Relaxed crystal structures

FeIn2Si (Cmcm), relaxed in r2SCAN:
{"group": "Cmcm", "cell": {"a": 3.271, "b": 7.832, "c": 12.93}, "sites": [["Fe", "4c", 0, 0.1707, 0.25], ["In", "8f", 0, 0.4263, 0.599], ["Si", "4c", 0, 0.8768, 0.25]]}

FeIn2Si (P42/mnm), relaxed in r2SCAN:
{"group": "P4_2/mnm", "cell": {"a": 6.187, "c": 8.082}, "sites": [["Fe", "4f", 0.3545, 0.3545, 0], ["Si", "4c", 0, 0.5, 0], ["In", "8j", 0.1764, 0.1764, 0.2643]]}

FeIn2Si (P21), relaxed in r2SCAN:
{"group": "P2_1", "cell": {"a": 4.441, "b": 4.42, "c": 31.216, "beta": 92.81}, "sites": [["Fe", "2a", 0.8911, 0.1359, 0.0191], ["Si", "2a", 0.4092, 0.3282, 0.0219], ["Si", "2a", 0.9079, 0.6472, 0.0477], ["Fe", "2a", 0.3996, 0.8476, 0.0522], ["Fe", "2a", 0.6233, 0.3566, 0.0924], ["Si", "2a", 0.1091, 0.145, 0.0936], ["Si", "2a", 0.6768, 0.8531, 0.1206], ["Fe", "2a", 0.1707, 0.637, 0.1206], ["In", "2a", 0.4502, 0.2375, 0.1794], ["In", "2a", 0.9938, 0.7414, 0.2018], ["In", "2a", 0.1912, 0.8916, 0.2921], ["In", "2a", 0.6723, 0.3816, 0.2738], ["In", "2a", 0.214, 0.3772, 0.3681], ["In", "2a", -0.2837, 0.8721, 0.3665], ["In", "2a", 0.4849, 1.1092, 0.4588], ["In", "2a", -0.0156, 0.6096, 0.4588]]}

FeIn2Si (P4/nmm), relaxed in r2SCAN:
{"group": "P4/nmm", "origin": 1, "cell": {"a": 3.888, "c": 38.576}, "sites": [["Si", "2c", 0, 0.5, -0.0002], ["Fe", "4f", 0, 0, 0.0348], ["Si", "2c", 0, 0.5, 0.0701], ["Si", "2c", 0, 0.5, 0.928], ["Fe", "4f", 0, 0, 0.1048], ["Si", "2c", 0, 0.5, 0.1375], ["In", "2c", 0, 0.5, 0.8423], ["In", "2c", 0, 0.5, 0.2098], ["In", "2c", 0, 0.5, 0.7513], ["In", "2c", 0, 0.5, 0.297], ["In", "2c", 0, 0.5, 0.6583], ["In", "2c", 0, 0.5, 0.3888], ["In", "2c", 0, 0.5, 0.5666], ["In", "2c", 0, 0.5, 0.478]]}

FeIn2Si (P4/nmm), relaxed in r2SCAN:
{"group": "P4/nmm", "origin": 1, "cell": {"a": 3.805, "c": 40.585}, "sites": [["Fe", "2c", 0, 0.5, 0.0005], ["Si", "4f", 0, 0, 0.034], ["Fe", "2c", 0, 0.5, 0.0686], ["Fe", "2c", 0, 0.5, 0.9331], ["Si", "4f", 0, 0, 0.1026], ["Fe", "2c", 0, 0.5, 0.1376], ["In", "2c", 0, 0.5, 0.8373], ["In", "2c", 0, 0.5, 0.2069], ["In", "2c", 0, 0.5, 0.7509], ["In", "2c", 0, 0.5, 0.2944], ["In", "2c", 0, 0.5, 0.6588], ["In", "2c", 0, 0.5, 0.3871], ["In", "2c", 0, 0.5, 0.5681], ["In", "2c", 0, 0.5, 0.4771]]}

FeIn2Si (P4/nmm), relaxed in r2SCAN:
{"group": "P4/nmm", "origin": 1, "cell": {"a": 3.849, "c": 98.519}, "sites": [["Fe", "2c", 0, 0.5, 0], ["Si", "4f", 0, 0, 0.0139], ["Fe", "2c", 0, 0.5, 0.0277], ["Fe", "2c", 0, 0.5, 0.9723], ["Si", "4f", 0, 0, 0.0416], ["Fe", "2c", 0, 0.5, 0.0554], ["Fe", "2c", 0, 0.5, 0.9447], ["Si", "4f", 0, 0, 0.0694], ["Fe", "2c", 0, 0.5, 0.0831], ["Fe", "2c", 0, 0.5, 0.9171], ["Si", "4f", 0, 0, 0.0971], ["Fe", "2c", 0, 0.5, 0.1111], ["Fe", "2c", 0, 0.5, 0.8895], ["Si", "4f", 0, 0, 0.1252], ["Fe", "2c", 0, 0.5, 0.1393], ["In", "2c", 0, 0.5, 0.8503], ["In", "2c", 0, 0.5, 0.1676], ["In", "2c", 0, 0.5, 0.8159], ["In", "2c", 0, 0.5, 0.2017], ["In", "2c", 0, 0.5, 0.7801], ["In", "2c", 0, 0.5, 0.2388], ["In", "2c", 0, 0.5, 0.743], ["In", "2c", 0, 0.5, 0.2748], ["In", "2c", 0, 0.5, 0.7074], ["In", "2c", 0, 0.5, 0.3107], ["In", "2c", 0, 0.5, 0.6711], ["In", "2c", 0, 0.5, 0.3468], ["In", "2c", 0, 0.5, 0.6352], ["In", "2c", 0, 0.5, 0.3828], ["In", "2c", 0, 0.5, 0.599], ["In", "2c", 0, 0.5, 0.4191], ["In", "2c", 0, 0.5, 0.5629], ["In", "2c", 0, 0.5, 0.4549], ["In", "2c", 0, 0.5, 0.5272], ["In", "2c", 0, 0.5, 0.4909]]}

FeIn2Si (Cm), relaxed in r2SCAN:
{"group": "Cm", "cell": {"a": 82.548, "b": 3.81, "c": 3.828, "beta": 90.2}, "sites": [["Fe", "2a", 0, 0, 0], ["Fe", "2a", 0.0331, 0, 0.0029], ["Fe", "2a", 0.0663, 0, 0.0064], ["Fe", "2a", 0.1015, 0, 0.0462], ["Fe", "2a", 0.4994, 0, 0.4995], ["Fe", "2a", 0.533, 0, 0.5024], ["Fe", "2a", 0.5662, 0, 0.5057], ["Fe", "2a", 0.6013, 0, 0.474], ["In", "2a", 0.1262, 0, 0.5599], ["In", "2a", 0.1685, 0, 0.5611], ["In", "2a", 0.2128, 0, 0.5614], ["In", "2a", 0.2563, 0, 0.5679], ["In", "2a", 0.3001, 0, 0.5733], ["In", "2a", 0.3444, 0, 0.5729], ["In", "2a", 0.3877, 0, 0.5748], ["In", "2a", 0.4316, 0, 0.5873], ["In", "2a", 0.646, 0, 0.0639], ["In", "2a", 0.6903, 0, 0.0595], ["In", "2a", 0.7345, 0, 0.0652], ["In", "2a", 0.778, 0, 0.0706], ["In", "2a", 0.8224, 0, 0.0742], ["In", "2a", 0.8663, 0, 0.072], ["In", "2a", 0.9097, 0, 0.0806], ["In", "2a", 0.955, 0, 0.0797], ["Si", "2a", 0.0162, 0, 0.5015], ["Si", "2a", 0.0496, 0, 0.5047], ["Si", "2a", 0.083, 0, 0.5176], ["Si", "2a", 0.4823, 0, 0.9986], ["Si", "2a", 0.5162, 0, 0.0012], ["Si", "2a", 0.5496, 0, 0.0037], ["Si", "2a", 0.5834, 0, 0.9922], ["Si", "2a", 0.9825, 0, 0.5053]]}

FeIn2Si (P21/m), relaxed in r2SCAN:
{"group": "P2_1/m", "cell": {"a": 4.724, "b": 3.87, "c": 48.641, "beta": 91.46}, "sites": [["Fe", "2e", 0.0111, 0.25, 0.034], ["Fe", "2e", 0.3168, 0.25, 0.9433], ["Fe", "2e", 0.3595, 0.25, 0.0793], ["Fe", "2e", 0.6634, 0.25, 0.9887], ["Fe", "2e", 0.7019, 0.25, 0.1256], ["Fe", "2e", 0.9656, 0.25, 0.8982], ["In", "2e", 0.0658, 0.25, 0.8417], ["In", "2e", 0.1089, 0.25, 0.5997], ["In", "2e", 0.1901, 0.25, 0.3572], ["In", "2e", 0.3429, 0.25, 0.6609], ["In", "2e", 0.4228, 0.25, 0.4178], ["In", "2e", 0.4834, 0.25, 0.1772], ["In", "2e", 0.5789, 0.25, 0.7225], ["In", "2e", 0.652, 0.25, 0.4784], ["In", "2e", 0.7223, 0.25, 0.2359], ["In", "2e", 0.8259, 0.25, 0.7835], ["In", "2e", 0.8791, 0.25, 0.539], ["In", "2e", 0.9592, 0.25, 0.2966], ["Si", "2e", 0.1632, 0.25, 0.9885], ["Si", "2e", 0.2083, 0.25, 0.1243], ["Si", "2e", 0.469, 0.25, 0.8957], ["Si", "2e", 0.511, 0.25, 0.0342], ["Si", "2e", 0.8154, 0.25, 0.9428], ["Si", "2e", 0.8567, 0.25, 0.0802]]}

FeIn2Si (P21/m), no spin, relaxed in r2SCAN:
{"group": "P2_1/m", "cell": {"a": 4.728, "b": 3.858, "c": 81.103, "beta": 90.67}, "sites": [["Fe", "2e", 0.0049, 0.25, 0.0205], ["Fe", "2e", 0.3451, 0.25, 0.0478], ["Fe", "2e", 0.6857, 0.25, 0.0751], ["Fe", "2e", 0.0264, 0.25, 0.1024], ["Fe", "2e", 0.363, 0.25, 0.1298], ["Fe", "2e", 0.6651, 0.25, 0.9932], ["Fe", "2e", 0.3253, 0.25, 0.9658], ["Fe", "2e", 0.9853, 0.25, 0.9386], ["Fe", "2e", 0.6462, 0.25, 0.9112], ["Fe", "2e", 0.3022, 0.25, 0.8841], ["Si", "2e", 0.5051, 0.25, 0.0206], ["Si", "2e", 0.8452, 0.25, 0.048], ["Si", "2e", 0.1856, 0.25, 0.0754], ["Si", "2e", 0.523, 0.25, 0.1029], ["Si", "2e", 0.8711, 0.25, 0.1293], ["Si", "2e", 0.165, 0.25, 0.9931], ["Si", "2e", 0.8249, 0.25, 0.9657], ["Si", "2e", 0.485, 0.25, 0.9382], ["Si", "2e", 0.1444, 0.25, 0.9108], ["Si", "2e", 0.8066, 0.25, 0.8822], ["In", "2e", 0.1409, 0.25, 0.161], ["In", "2e", 0.3692, 0.25, 0.1963], ["In", "2e", 0.5985, 0.25, 0.2326], ["In", "2e", 0.8172, 0.25, 0.2689], ["In", "2e", 0.0403, 0.25, 0.3051], ["In", "2e", 0.2594, 0.25, 0.3415], ["In", "2e", 0.4788, 0.25, 0.3777], ["In", "2e", 0.7034, 0.25, 0.414], ["In", "2e", 0.927, 0.25, 0.4503], ["In", "2e", 0.1511, 0.25, 0.4867], ["In", "2e", 0.4163, 0.25, 0.8507], ["In", "2e", 0.181, 0.25, 0.816], ["In", "2e", 0.9411, 0.25, 0.7793], ["In", "2e", 0.7156, 0.25, 0.7424], ["In", "2e", 0.4898, 0.25, 0.7055], ["In", "2e", 0.2687, 0.25, 0.6691], ["In", "2e", 0.0484, 0.25, 0.6325], ["In", "2e", 0.8228, 0.25, 0.596], ["In", "2e", 0.5978, 0.25, 0.5596], ["In", "2e", 0.373, 0.25, 0.5231]]}
